Relaxed point defects in RaHfSe3 (Pnma)

Each is one defect in a periodic cell, named by the atoms that it adds and removes. Nearby atoms may have rearranged, and its site needn't be the most stable one. Unless it was free, the lattice is the bulk crystal's, which may come from another functional.

One Se vacancy (Hf12Ra12Se35, charge +2), relaxed in r2SCAN+rVV10:
59
Lattice="9.1806 4.0319 0 0 12.0956 0 0 -4.0319 15.2361" pbc="T T T"
Se 6.188 5.035 0.026
Se 2.983 7.054 0.012
Se 3.016 2.932 0.057
Se 6.197 9.085 0.07
Se 3.023 11.183 0.072
Se 6.216 13.091 0.058
Hf 1.264 1.013 0.44
Hf 1.472 5.014 0.933
Hf 1.48 9.076 0.934
Se 8.984 6.965 1.591
Se 8.964 11.086 1.606
Se 8.985 15.211 1.584
Ra 5.372 3.059 2.647
Ra 5.168 7.049 2.671
Ra 5.37 11.06 2.657
Se 2.6 4.92 3.209
Se 2.599 9.184 3.212
Se 7.186 5.059 4.448
Se 7.197 9.05 4.426
Se 7.208 13.1 4.439
Ra 0.676 7.045 4.992
Ra 0.552 -1.027 5.082
Ra 0.555 3.04 5.083
Se 4.313 2.995 6.005
Se 4.321 7.058 6.036
Se 4.32 11.116 6.001
Hf 6.033 0.998 6.727
Hf 6.009 5.042 6.729
Hf 6.041 9.071 6.714
Se 1.583 1.009 7.582
Se 7.543 3.034 7.643
Se 1.585 5.035 7.597
Se 1.591 9.072 7.579
Se 7.566 11.076 7.617
Se 7.545 7.055 7.653
Hf 3.116 3.025 8.528
Hf 3.106 7.058 8.519
Hf 3.113 11.091 8.523
Se 4.826 1 9.188
Se 4.822 5.036 9.19
Se 4.826 9.078 9.168
Ra 8.526 13.109 10.145
Ra 8.559 5.039 10.238
Ra 8.568 9.073 10.236
Se 1.997 -1.02 10.806
Se 2.008 3.019 10.816
Se 2.001 7.069 10.814
Se 6.615 11.106 12.042
Se 6.588 3.017 12.06
Se 6.63 7.044 12.078
Ra 4.026 9.069 12.546
Ra 3.943 0.998 12.619
Ra 3.952 5.049 12.62
Se 0.174 -3.018 13.469
Se 0.263 0.978 13.686
Se 0.272 5.061 13.684
Hf 7.793 7.054 14.324
Hf 7.652 11.026 14.338
Hf 7.632 3.089 14.353

One Ra vacancy (Hf12Ra11Se36, charge -2), relaxed in r2SCAN+rVV10:
59
Lattice="9.1806 4.0319 0 0 12.0956 0 0 -4.0319 15.2361" pbc="T T T"
Se 2.991 3.034 0.001
Se 6.184 5.044 0.026
Se 2.989 7.045 0.006
Se 6.168 9.054 0.042
Se 6.182 13.124 0.032
Hf 1.491 1.016 0.899
Hf 1.495 5.026 0.851
Hf 1.489 9.051 0.884
Se 8.947 7.055 1.59
Se 8.926 11.094 1.587
Se 8.961 15.119 1.585
Ra 5.215 3.033 2.608
Ra 5.214 7.045 2.606
Ra 5.219 11.086 2.598
Se 2.601 0.994 3.214
Se 2.583 5.051 3.197
Se 2.595 9.073 3.203
Se 7.177 5.045 4.437
Se 7.165 9.068 4.428
Se 7.151 13.103 4.428
Ra 0.612 -1.021 4.972
Ra 0.631 3.029 4.967
Ra 0.61 7.057 4.964
Se 4.342 3.037 6.021
Se 4.357 7.055 6.043
Se 4.335 11.082 6.018
Hf 6.017 1.002 6.736
Hf 6.048 5.03 6.727
Hf 6.044 9.082 6.726
Se 1.566 1.011 7.525
Se 7.574 3.016 7.646
Se 1.579 5.062 7.565
Se 1.588 9.052 7.558
Se 7.579 11.088 7.647
Se 7.572 7.065 7.653
Hf 3.095 3.001 8.527
Hf 3.105 7.057 8.52
Hf 3.095 11.119 8.526
Se 4.807 1.008 9.172
Se 4.817 5.022 9.182
Se 4.812 9.09 9.18
Ra 8.53 5.043 10.266
Ra 8.583 9.073 10.281
Ra 8.596 13.108 10.253
Se 1.97 -0.939 10.758
Se 1.972 2.959 10.765
Se 2.071 7.053 10.84
Se 6.657 2.962 12.039
Se 6.671 11.138 12.035
Se 6.542 7.068 12.072
Ra 3.983 4.816 12.601
Ra 3.982 9.305 12.601
Se 0.276 -3.015 13.681
Se 0.227 1.023 13.677
Se 0.242 5.019 13.68
Hf 7.701 3.009 14.324
Hf 7.71 7.043 14.341
Hf 7.699 11.13 14.33
Se 3 7.054 15.178

One Ra vacancy (Hf12Ra11Se36, charge -1, atomic moments summing to 0.7 μB), relaxed in r2SCAN+rVV10:
59
Lattice="9.1806 4.0319 0 0 12.0956 0 0 -4.0319 15.2361" pbc="T T T"
Se 6.196 13.124 0.048
Se 6.214 5.047 0.056
Se 6.182 9.06 0.056
Hf 1.495 1.021 0.893
Hf 1.493 5.04 0.851
Hf 1.483 9.05 0.883
Se 8.956 7.057 1.58
Se 8.931 11.097 1.58
Se 8.967 15.128 1.575
Ra 5.205 3.032 2.636
Ra 5.204 7.05 2.634
Ra 5.216 11.091 2.625
Se 2.583 0.994 3.204
Se 2.566 5.05 3.187
Se 2.578 9.08 3.192
Se 7.172 5.046 4.432
Se 7.16 9.069 4.423
Se 7.148 13.105 4.425
Ra 0.6 -1.021 4.989
Ra 0.62 3.032 4.984
Ra 0.601 7.058 4.979
Se 4.332 3.042 6.021
Se 4.347 7.052 6.04
Se 4.338 11.08 6.023
Hf 6.009 1.01 6.735
Hf 6.042 5.032 6.726
Hf 6.039 9.075 6.726
Se 1.566 1.01 7.527
Se 7.568 3.018 7.646
Se 1.595 5.061 7.566
Se 1.596 9.055 7.558
Se 7.561 11.087 7.642
Se 7.568 7.061 7.652
Hf 3.097 2.994 8.531
Hf 3.11 7.06 8.521
Hf 3.098 11.121 8.53
Se 4.814 1.005 9.176
Se 4.817 5.019 9.181
Se 4.818 9.092 9.18
Ra 8.606 13.104 10.236
Ra 8.535 5.041 10.253
Ra 8.588 9.072 10.265
Se 1.972 -0.932 10.765
Se 1.97 2.951 10.768
Se 2.073 7.051 10.843
Se 6.66 2.95 12.057
Se 6.549 7.063 12.08
Se 6.669 11.146 12.052
Ra 3.98 4.811 12.572
Ra 3.978 9.3 12.576
Se 0.275 -3.023 13.679
Se 0.233 1.022 13.671
Se 0.244 5.013 13.675
Hf 7.723 3.018 14.323
Hf 7.714 7.043 14.338
Hf 7.718 11.11 14.325
Se 2.986 -0.992 15.219
Se 2.989 3.01 15.219
Se 2.991 7.047 15.161

One Hf vacancy (Hf11Ra12Se36, charge -4), loosely relaxed in r2SCAN+rVV10:
59
Lattice="9.1806 4.0319 0 0 12.0956 0 0 -4.0319 15.2361" pbc="T T T"
Se 6.273 5.053 0.036
Se 6.142 13.065 0.002
Hf 1.476 9.147 0.845
Hf 1.507 4.973 0.85
Se 8.943 11.077 1.527
Se 8.903 7.225 1.579
Se 8.85 14.934 1.594
Ra 5.273 7.074 2.518
Ra 5.137 2.979 2.552
Ra 5.09 11.11 2.566
Se 2.625 5.096 3.196
Se 2.599 9.008 3.195
Se 2.728 1.013 3.405
Se 7.143 5.03 4.428
Se 7.119 9.092 4.468
Se 7.142 13.087 4.46
Ra 0.689 -0.973 4.826
Ra 0.685 2.988 4.817
Ra 0.584 7.049 4.915
Se 4.364 7.052 6.046
Se 4.38 3.047 6.072
Se 4.368 11.073 6.086
Hf 6.065 1.011 6.739
Hf 6.079 5.04 6.734
Hf 6.044 9.063 6.759
Se 1.573 5.042 7.545
Se 1.577 1.009 7.571
Se 1.564 9.072 7.563
Se 7.611 3.024 7.665
Se 7.615 7.056 7.664
Se 7.591 11.089 7.689
Hf 3.097 3.028 8.479
Hf 3.104 7.063 8.498
Hf 3.101 11.084 8.498
Se 4.805 1.011 9.197
Se 4.807 5.046 9.19
Se 4.795 9.061 9.229
Ra 8.537 5.046 10.296
Ra 8.499 9.08 10.304
Ra 8.511 1 10.35
Se 2.003 -1.002 10.793
Se 1.988 3.034 10.771
Se 1.993 7.043 10.778
Se 6.546 7.068 12.032
Se 6.627 3.05 12.076
Se 6.552 11.048 12.112
Ra 3.973 5.02 12.637
Ra 4.013 1.048 12.65
Ra 3.803 9.067 12.844
Se 0.256 -3.051 13.608
Se 0.248 1.042 13.61
Se 0.23 5.009 13.604
Hf 7.896 2.975 14.407
Hf 7.675 7.054 14.389
Hf 7.858 11.126 14.422
Se 3.056 -0.819 15.15
Se 2.983 3.036 15.182
Se 6.19 5.035 15.196
Se 3.02 6.874 15.154

One Hf vacancy (Hf11Ra12Se36, charge -3, atomic moments summing to 0.6 μB), relaxed in r2SCAN+rVV10:
59
Lattice="9.1806 4.0319 0 0 12.0956 0 0 -4.0319 15.2361" pbc="T T T"
Se 6.265 5.049 0.038
Se 6.207 9.073 0.021
Se 6.182 13.093 0.036
Hf 1.521 4.986 0.845
Hf 1.491 9.112 0.866
Se 8.952 11.083 1.536
Se 8.885 7.236 1.573
Se 8.934 14.966 1.568
Ra 5.262 7.066 2.545
Ra 5.139 3.007 2.565
Ra 5.111 11.108 2.59
Se 2.609 5.092 3.197
Se 2.606 9.014 3.204
Se 2.652 1.027 3.331
Se 7.148 5.03 4.422
Se 7.129 13.096 4.444
Se 7.118 9.098 4.46
Ra 0.66 -0.995 4.856
Ra 0.645 3.016 4.856
Ra 0.582 7.056 4.933
Se 4.35 7.052 6.041
Se 4.364 3.042 6.053
Se 4.353 11.082 6.072
Hf 6.059 1.015 6.734
Hf 6.071 5.042 6.724
Hf 6.036 9.061 6.75
Se 1.568 1.006 7.565
Se 1.571 5.044 7.556
Se 1.566 9.072 7.568
Se 7.601 3.025 7.655
Se 7.607 7.055 7.655
Se 7.575 11.089 7.677
Hf 3.092 3.022 8.477
Hf 3.104 7.065 8.502
Hf 3.095 11.087 8.505
Se 4.805 1.011 9.194
Se 4.807 5.038 9.182
Se 4.797 9.069 9.22
Ra 8.535 5.047 10.284
Ra 8.508 9.075 10.289
Ra 8.515 13.09 10.346
Se 1.997 -1.007 10.8
Se 1.988 3.022 10.77
Se 1.999 7.043 10.79
Se 6.621 3.044 12.078
Se 6.548 7.071 12.059
Se 6.562 11.039 12.109
Ra 4.009 1.023 12.637
Ra 3.977 5.005 12.612
Ra 3.82 9.069 12.835
Se 0.278 -3.046 13.636
Se 0.239 1.037 13.611
Se 0.236 5.011 13.614
Hf 7.886 2.962 14.381
Hf 7.701 7.07 14.383
Hf 7.851 11.134 14.402
Se 3.042 -0.839 15.158
Se 3.005 3.018 15.169
Se 3.067 6.849 15.157

One interstitial Se atom (Hf12Ra12Se37, charge -2), loosely relaxed in r2SCAN+rVV10:
61
Lattice="9.1806 4.0319 0 0 12.0956 0 0 -4.0319 15.2361" pbc="T T T"
Se 6.218 5.028 0.074
Se 6.229 13.11 0.069
Hf 1.719 0.953 0.777
Hf 1.724 9.144 0.756
Hf 1.174 5.044 0.987
Se 7.783 9.058 1.382
Se 9.114 15.117 1.513
Se 9.131 6.597 1.622
Se 9.142 11.529 1.599
Ra 5.223 3.039 2.565
Ra 5.186 7.06 2.568
Ra 5.324 11.057 2.618
Se 2.745 0.954 3.163
Se 2.547 5.038 3.188
Se 2.72 9.127 3.155
Se 7.172 5.037 4.415
Se 7.186 13.129 4.443
Se 7.224 9.051 4.584
Ra 0.668 2.98 4.939
Ra 0.655 7.094 4.936
Ra 0.671 11.089 4.88
Se 4.353 3.022 6.01
Se 4.358 7.071 6.022
Se 4.382 11.088 6.051
Hf 6.072 1.013 6.731
Hf 6.075 5.044 6.701
Hf 6.046 9.08 6.797
Se 1.562 0.977 7.536
Se 1.559 5.045 7.536
Se 1.572 9.107 7.542
Se 7.597 3.038 7.634
Se 7.581 7.023 7.686
Se 7.587 11.115 7.693
Hf 3.085 3.004 8.443
Hf 3.076 7.072 8.447
Hf 3.105 11.107 8.508
Se 4.779 5.031 9.129
Se 4.808 1.031 9.183
Se 4.801 9.063 9.215
Ra 8.521 1.057 10.302
Ra 8.454 5.017 10.324
Ra 8.516 9.063 10.304
Se 1.935 2.938 10.705
Se 1.96 7.13 10.723
Se 2.023 -0.98 10.791
Se 6.623 2.992 12.115
Se 6.623 7.06 12.109
Se 6.63 11.119 12.078
Ra 3.818 5.002 12.318
Ra 4.066 9.11 12.587
Ra 4.008 1.039 12.691
Se 0.255 -3.001 13.649
Se 0.251 5.011 13.638
Se 0.26 0.994 13.658
Hf 7.873 11.087 14.355
Hf 7.666 3.151 14.608
Hf 7.647 6.883 14.6
Se 5.692 4.997 14.759
Se 3.157 7.07 15.019
Se 3.032 -0.965 15.188
Se 2.964 2.958 15.18

One interstitial Se atom (Hf12Ra12Se37, charge -1, atomic moments summing to 0.7 μB), loosely relaxed in r2SCAN+rVV10:
61
Lattice="9.1806 4.0319 0 0 12.0956 0 0 -4.0319 15.2361" pbc="T T T"
Se 6.213 5.045 0.084
Se 6.226 13.111 0.064
Hf 1.713 0.931 0.804
Hf 1.689 9.13 0.793
Hf 1.177 5.028 0.954
Se 7.611 8.984 1.288
Se 9.093 15.12 1.527
Se 9.16 6.652 1.629
Se 9.118 11.46 1.612
Ra 5.216 3.043 2.58
Ra 5.147 7.024 2.633
Ra 5.317 11.083 2.664
Se 2.739 0.955 3.174
Se 2.514 5.033 3.169
Se 2.71 9.126 3.164
Se 7.179 5.037 4.415
Se 7.194 13.138 4.44
Se 7.236 9.05 4.554
Ra 0.669 -1.001 4.91
Ra 0.673 2.973 4.968
Ra 0.657 7.094 4.963
Se 4.356 3.024 6.014
Se 4.364 7.072 6.03
Se 4.378 11.087 6.053
Hf 6.076 1.01 6.729
Hf 6.081 5.04 6.701
Hf 6.062 9.084 6.783
Se 1.586 0.981 7.553
Se 7.6 3.034 7.635
Se 1.572 5.047 7.55
Se 1.587 9.101 7.555
Se 7.587 7.032 7.675
Se 7.599 11.114 7.684
Hf 3.103 3.009 8.454
Hf 3.092 7.072 8.463
Hf 3.118 11.101 8.521
Se 4.802 5.035 9.141
Se 4.821 1.029 9.185
Se 4.823 9.064 9.21
Ra 8.53 1.049 10.29
Ra 8.478 5.019 10.29
Ra 8.531 9.077 10.281
Se 1.942 2.947 10.72
Se 1.972 7.125 10.744
Se 2.019 -0.985 10.801
Se 6.611 2.998 12.103
Se 6.627 7.077 12.075
Se 6.631 11.117 12.085
Ra 3.813 5.006 12.319
Ra 4.052 9.112 12.58
Ra 3.996 1.019 12.679
Se 0.247 0.999 13.648
Se 0.252 5.019 13.641
Se 0.261 -2.999 13.656
Hf 7.852 11.095 14.355
Hf 7.681 3.09 14.536
Hf 7.672 6.965 14.503
Se 5.759 5.066 14.77
Se 3.155 7.054 15.037
Se 3.018 -0.972 15.187
Se 2.967 2.969 15.178

One interstitial Ra atom (Hf12Ra13Se36, charge +2), loosely relaxed in r2SCAN+rVV10:
61
Lattice="9.1806 4.0319 0 0 12.0956 0 0 -4.0319 15.2361" pbc="T T T"
Se 2.819 2.887 0.034
Se 6.469 12.829 0.099
Se 5.978 4.81 0.162
Hf 2.049 9.245 0.531
Se 7.295 9.306 0.681
Hf 0.906 4.409 0.812
Hf 1.329 0.827 0.922
Se 9.09 14.853 1.508
Se 8.63 6.522 1.727
Ra 8.582 11.612 2.389
Ra 4.901 3.016 2.726
Ra 4.864 10.988 2.738
Ra 5.152 6.98 2.862
Se 2.038 5.149 2.998
Se 2.356 8.915 3.099
Se 2.419 0.953 3.259
Se 7.077 4.929 4.48
Se 7.165 9.196 4.496
Se 6.957 13.161 4.529
Ra 0.536 -1.049 5.071
Ra 0.505 3 5.051
Ra 0.729 7.034 5.531
Se 4.206 3.056 6.102
Se 4.261 7.096 6.089
Se 4.251 11.081 6.101
Hf 5.981 5.041 6.765
Hf 5.995 9.124 6.797
Hf 5.884 1.044 6.855
Se 1.53 1.002 7.634
Se 7.483 3.013 7.675
Se 1.553 5.018 7.733
Se 7.498 7.07 7.659
Se 1.533 9.146 7.736
Se 7.462 11.154 7.751
Hf 3.032 2.991 8.597
Hf 3.131 7.112 8.617
Hf 3.062 11.14 8.604
Se 4.778 5.045 9.202
Se 4.814 9.096 9.243
Se 4.756 1.042 9.305
Ra 8.484 4.967 10.196
Ra 8.512 9.153 10.25
Ra 8.448 1.088 10.368
Se 1.931 7.212 10.821
Se 2.003 -0.996 10.883
Se 1.873 3.011 10.867
Se 6.675 7.03 11.973
Se 6.327 2.991 12.117
Se 6.496 11.146 12.091
Ra 3.902 5.181 12.326
Ra 4.05 9.155 12.553
Ra 3.693 1.112 12.891
Se 0.049 0.486 13.43
Se 0.351 5.319 13.523
Se 0.004 -3.013 13.748
Hf 8.117 7.036 14.022
Hf 7.316 2.922 14.435
Hf 7.622 11.073 14.355
Se 1.358 2.771 15.099
Se 3.174 7.378 15.069
Se 4.335 4.054 15.23

One interstitial Hf atom (Hf13Ra12Se36, charge +4), loosely relaxed in r2SCAN+rVV10:
61
Lattice="9.1806 4.0319 0 0 12.0956 0 0 -4.0319 15.2361" pbc="T T T"
Se 6.18 5.044 0.063
Se 6.198 13.099 0.085
Se 6.121 9.077 0.212
Hf 1.758 5.008 0.687
Hf 1.53 0.877 0.848
Hf 1.533 9.217 0.85
Se 9.022 6.956 1.55
Se 9.037 11.173 1.565
Se 8.973 15.123 1.557
Hf 7.861 9.065 1.998
Ra 5.234 3.021 2.701
Ra 4.897 6.913 2.76
Ra 4.93 11.241 2.791
Se 2.391 4.971 3.15
Se 2.451 1.083 3.18
Se 2.489 9.085 3.181
Se 7.096 9.064 4.329
Se 7.14 5.1 4.415
Se 7.159 13.056 4.422
Ra 0.537 -1.002 5.033
Ra 0.656 7.091 5.13
Ra 0.636 2.984 5.162
Se 4.293 3.025 6.029
Se 4.279 7.084 6.065
Se 4.286 11.068 6.064
Hf 6.012 1.012 6.706
Hf 6.009 5.034 6.704
Hf 5.883 9.08 6.952
Se 1.564 0.999 7.618
Se 7.525 3.033 7.621
Se 1.568 5.037 7.628
Se 7.514 7.094 7.616
Se 1.553 9.086 7.622
Se 7.523 11.046 7.614
Hf 3.141 3.016 8.545
Hf 3.04 7.029 8.544
Hf 3.032 11.123 8.549
Se 4.819 0.993 9.193
Se 4.802 5.054 9.195
Se 4.797 9.071 9.255
Ra 8.537 5.044 10.204
Ra 8.548 9.063 10.226
Ra 8.5 13.119 10.188
Se 1.954 -1.009 10.842
Se 1.967 2.996 10.807
Se 1.938 7.088 10.831
Se 6.604 11.081 12.041
Se 6.555 3.069 12.071
Se 6.558 7.018 12.076
Ra 3.983 0.997 12.507
Ra 3.874 5.037 12.483
Ra 3.971 9.082 12.548
Se 0.242 -3.052 13.647
Se 0.259 5.065 13.649
Se 0.171 1.006 13.729
Hf 7.727 2.876 14.242
Hf 7.732 7.209 14.247
Hf 7.639 11.092 14.33
Se 3.062 -1.08 15.167
Se 3.03 3.071 15.159
Se 3.089 7.059 15.168

One interstitial Hf atom (Hf13Ra12Se36, charge +3, atomic moments summing to 0.7 μB), loosely relaxed in r2SCAN+rVV10:
61
Lattice="9.1806 4.0319 0 0 12.0956 0 0 -4.0319 15.2361" pbc="T T T"
Se 6.159 5.022 0.04
Se 6.165 13.124 0.048
Se 6.184 9.071 0.199
Hf 1.551 0.914 0.849
Hf 1.62 5.001 0.755
Hf 1.546 9.183 0.855
Se 8.966 15.124 1.522
Se 8.923 6.78 1.581
Se 8.916 11.361 1.6
Hf 8.016 9.067 1.959
Ra 5.206 3.029 2.679
Ra 4.922 6.943 2.718
Ra 4.995 11.19 2.75
Se 2.497 1.062 3.187
Se 2.354 4.989 3.19
Se 2.516 9.089 3.193
Se 7.165 9.056 4.329
Se 7.123 5.083 4.422
Se 7.142 13.078 4.432
Ra 0.541 -1.002 5.003
Ra 0.635 2.965 5.146
Ra 0.651 7.109 5.12
Se 4.294 3.025 6.039
Se 4.294 7.083 6.054
Se 4.302 11.068 6.052
Hf 6.008 1.013 6.715
Hf 6.008 5.031 6.71
Hf 5.914 9.079 6.917
Se 1.569 0.997 7.615
Se 7.527 3.032 7.632
Se 1.566 5.035 7.616
Se 7.523 7.083 7.627
Se 1.565 9.089 7.625
Se 7.533 11.057 7.618
Hf 3.051 7.024 8.534
Hf 3.049 11.124 8.54
Hf 3.133 3.019 8.55
Se 4.815 1.002 9.198
Se 4.806 5.048 9.198
Se 4.796 9.068 9.234
Ra 8.533 5.044 10.213
Ra 8.546 9.073 10.236
Ra 8.504 13.109 10.204
Se 1.962 -1.014 10.827
Se 1.963 3.002 10.809
Se 1.961 7.088 10.822
Se 6.592 11.087 12.029
Se 6.55 3.059 12.071
Se 6.555 7.022 12.077
Ra 3.883 5.03 12.511
Ra 3.956 0.996 12.567
Ra 3.975 9.09 12.561
Se 0.245 -3.047 13.637
Se 0.258 5.065 13.639
Se 0.151 1.009 13.744
Hf 7.722 2.866 14.26
Hf 7.727 7.223 14.267
Hf 7.656 11.093 14.325
Se 3.039 -1.075 15.175
Se 3.002 3.073 15.167
Se 3.086 7.053 15.158

Se in place of one Ra atom (Hf12Ra11Se37, charge +2), loosely relaxed in r2SCAN+rVV10:
60
Lattice="9.1806 4.0319 0 0 12.0956 0 0 -4.0319 15.2361" pbc="T T T"
Se 6.153 4.959 0.019
Se 6.171 13.172 0.052
Hf 1.524 0.99 0.927
Hf 1.552 5.031 0.948
Hf 1.532 9.076 0.927
Se 8.967 7.003 1.55
Se 8.957 11.118 1.557
Se 8.995 15.108 1.573
Ra 5.227 3.025 2.634
Ra 5.277 7.053 2.592
Ra 5.273 11.053 2.586
Se 2.645 0.984 3.207
Se 2.61 5.052 3.24
Se 2.64 9.044 3.212
Se 7.174 5.035 4.427
Se 7.194 9.068 4.435
Se 7.188 13.077 4.414
Ra 0.628 -1.027 4.953
Ra 0.625 3.005 4.96
Ra 0.66 7.053 5.041
Se 4.364 3.009 5.994
Se 4.371 11.083 5.983
Se 4.322 7.05 6.08
Hf 6.144 0.994 6.722
Hf 6.059 5.068 6.7
Hf 6.069 9.033 6.708
Se 1.598 0.996 7.595
Se 7.605 3.013 7.618
Se 7.587 7.053 7.639
Se 7.608 11.074 7.637
Se 1.608 4.963 7.734
Se 1.627 9.127 7.714
Hf 3.245 2.946 8.318
Hf 3.263 11.137 8.321
Hf 3.156 7.051 8.61
Se 4.848 1.001 9.207
Se 4.848 4.979 9.203
Se 4.849 9.109 9.209
Ra 8.263 5.027 10.212
Ra 8.444 9.108 10.293
Ra 8.493 13.055 10.263
Se 1.93 -0.909 10.805
Se 1.931 2.934 10.815
Se 2.056 7.032 10.885
Se 6.607 2.879 12.05
Se 6.541 7.105 12.093
Se 6.592 11.156 12.066
Se 2.351 1.014 12.192
Ra 4.07 4.869 12.666
Ra 3.998 9.235 12.652
Se 0.318 -3.087 13.645
Se 0.299 5.071 13.637
Se 0.091 0.998 13.724
Hf 7.68 2.736 14.317
Hf 7.732 11.108 14.292
Hf 7.714 7.319 14.352
Se 2.976 -0.965 15.192
Se 2.999 2.973 15.192
Se 6.497 5.023 15.15
Se 3.08 7.016 15.192

Se in place of one Ra atom (Hf12Ra11Se37, charge -2), loosely relaxed in r2SCAN+rVV10:
60
Lattice="9.1806 4.0319 0 0 12.0956 0 0 -4.0319 15.2361" pbc="T T T"
Se 6.165 5.026 0.021
Se 2.98 7.025 0.03
Se 6.149 9.053 0.046
Se 6.19 13.12 0.049
Se 3.004 2.998 0.152
Hf 1.489 1.019 0.941
Hf 1.497 5.01 0.895
Hf 1.478 9.042 0.905
Se 8.922 7.048 1.616
Se 8.92 11.076 1.612
Se 8.951 15.104 1.615
Ra 5.222 3.037 2.629
Ra 5.215 7.045 2.598
Ra 5.224 11.091 2.575
Se 2.587 5.068 3.239
Se 2.605 9.078 3.223
Se 2.605 0.98 3.259
Se 7.177 5.059 4.445
Se 7.175 9.084 4.423
Se 7.161 13.112 4.416
Ra 0.601 -1.014 4.961
Ra 0.63 3.047 4.95
Ra 0.622 7.084 4.975
Se 4.367 3.069 6.002
Se 4.362 7.091 6.041
Se 4.378 11.094 5.966
Hf 6.074 1.064 6.726
Hf 6.033 5.064 6.719
Hf 6.096 9.068 6.731
Se 1.588 1.032 7.48
Se 1.586 5.106 7.537
Se 1.593 9.123 7.614
Se 7.59 11.119 7.646
Se 7.583 3.043 7.653
Se 7.601 7.074 7.651
Hf 3.239 11.153 8.337
Hf 3.08 3.03 8.477
Hf 3.113 7.075 8.527
Se 4.812 1.042 9.137
Se 4.819 5.044 9.178
Se 4.839 9.112 9.167
Ra 8.516 5.061 10.273
Ra 8.578 9.078 10.273
Ra 8.524 13.082 10.305
Se 1.952 -1.006 10.63
Se 1.924 3.018 10.674
Se 2.065 7.058 10.833
Se 6.654 2.973 12.047
Se 6.558 7.043 12.08
Se 6.72 11.086 12.056
Se 3.21 0.168 12.225
Ra 3.95 4.77 12.609
Ra 3.996 9.231 12.67
Se 0.289 -3.007 13.697
Se 0.199 1.004 13.728
Se 0.256 5.006 13.697
Hf 7.694 3.004 14.343
Hf 7.714 11.125 14.348
Hf 7.721 7.032 14.356
Se 2.983 7.038 15.212

Se in place of one Ra atom (Hf12Ra11Se37, charge -4), loosely relaxed in r2SCAN+rVV10:
60
Lattice="9.1806 4.0319 0 0 12.0956 0 0 -4.0319 15.2361" pbc="T T T"
Se 6.227 13.107 0.045
Se 6.263 5.039 0.127
Se 6.202 9.07 0.07
Hf 1.973 4.99 0.214
Se 3.153 7.377 0.182
Se 3.217 2.629 0.274
Hf 1.453 9.087 0.941
Hf 1.477 0.954 0.98
Se 9.135 7.159 1.437
Se 9.059 11.019 1.469
Se 8.893 15.099 1.661
Ra 5.193 11.091 2.549
Ra 5.235 7.08 2.64
Ra 5.281 2.997 2.693
Se 2.703 5.04 2.929
Se 2.569 0.912 3.347
Se 2.583 9.131 3.292
Se 7.169 9.092 4.424
Se 7.214 5.089 4.46
Se 7.168 13.029 4.462
Ra 0.709 3.1 4.819
Ra 0.701 6.987 4.819
Ra 0.557 -1.043 4.998
Se 4.352 3.05 6.003
Se 4.359 7.054 6.032
Se 4.344 11.075 6.006
Hf 6.003 0.991 6.746
Hf 6.046 5.049 6.728
Hf 6.055 9.085 6.721
Se 1.533 1.036 7.461
Se 1.563 5.075 7.516
Se 1.558 9.017 7.506
Se 7.579 7.082 7.642
Se 7.576 11.083 7.647
Se 7.546 3.01 7.663
Hf 3.048 3.001 8.486
Hf 3.072 7.067 8.507
Hf 3.056 11.123 8.472
Se 4.758 1.001 9.167
Se 4.789 5.019 9.16
Se 4.778 9.107 9.157
Ra 8.44 5.062 10.261
Ra 8.538 9.086 10.315
Ra 8.577 13.082 10.261
Se 1.85 -0.95 10.631
Se 1.883 2.987 10.669
Se 2.076 7.054 10.83
Se 6.674 2.93 12.035
Se 6.478 7.099 12.075
Se 6.697 11.154 12.058
Ra 3.964 4.681 12.617
Ra 3.924 9.517 12.625
Se 3.381 0.909 13.322
Se 0.092 1.022 13.531
Se 0.3 -3.04 13.696
Se 0.265 5.05 13.677
Hf 7.724 2.996 14.357
Hf 7.73 7.044 14.351
Hf 7.726 11.131 14.364
Se 2.978 7.044 15.193

Se in place of one Ra atom (Hf12Ra11Se37, charge +1, atomic moments summing to 0.7 μB), relaxed in r2SCAN+rVV10:
60
Lattice="9.1806 4.0319 0 0 12.0956 0 0 -4.0319 15.2361" pbc="T T T"
Se 6.144 5.01 0.036
Se 6.204 9.056 0.057
Se 6.174 13.133 0.058
Hf 1.478 1.011 0.911
Hf 1.48 5.028 0.907
Hf 1.475 9.061 0.907
Se 8.927 7.023 1.583
Se 8.922 11.102 1.599
Se 8.95 15.118 1.568
Ra 5.222 3.03 2.591
Ra 5.211 7.037 2.618
Ra 5.226 11.074 2.59
Se 2.62 1.002 3.195
Se 2.583 5.035 3.214
Se 2.605 9.056 3.198
Se 7.181 5.033 4.431
Se 7.191 9.068 4.436
Se 7.2 13.085 4.411
Ra 0.635 -1.016 4.942
Ra 0.629 3.01 4.956
Ra 0.672 7.044 5.024
Se 4.417 3.025 5.961
Se 4.425 11.069 5.959
Se 4.348 7.048 6.077
Hf 6.169 0.996 6.721
Hf 6.099 5.074 6.714
Hf 6.107 9.014 6.718
Se 1.628 0.993 7.577
Se 7.631 3.021 7.636
Se 1.625 4.972 7.717
Se 7.634 7.048 7.672
Se 1.64 9.116 7.693
Se 7.629 11.07 7.654
Hf 3.285 2.958 8.287
Hf 3.297 11.115 8.288
Hf 3.172 7.045 8.598
Se 4.89 0.995 9.164
Se 4.87 4.989 9.199
Se 4.873 9.094 9.202
Ra 8.346 5.022 10.299
Ra 8.493 13.084 10.311
Ra 8.466 9.085 10.35
Se 2.035 -0.898 10.744
Se 2.026 2.899 10.75
Se 2.047 7.043 10.872
Se 2.75 1 11.97
Se 6.572 2.923 12.072
Se 6.517 7.065 12.107
Se 6.585 11.145 12.059
Ra 4.01 4.879 12.676
Ra 4.005 9.218 12.676
Se 0.253 -3.034 13.673
Se 0.109 0.998 13.745
Se 0.226 5.03 13.674
Hf 7.69 11.119 14.323
Hf 7.645 2.918 14.352
Hf 7.685 7.115 14.386
Se 2.948 -0.975 15.197
Se 2.952 2.98 15.205
Se 2.997 7.035 15.182
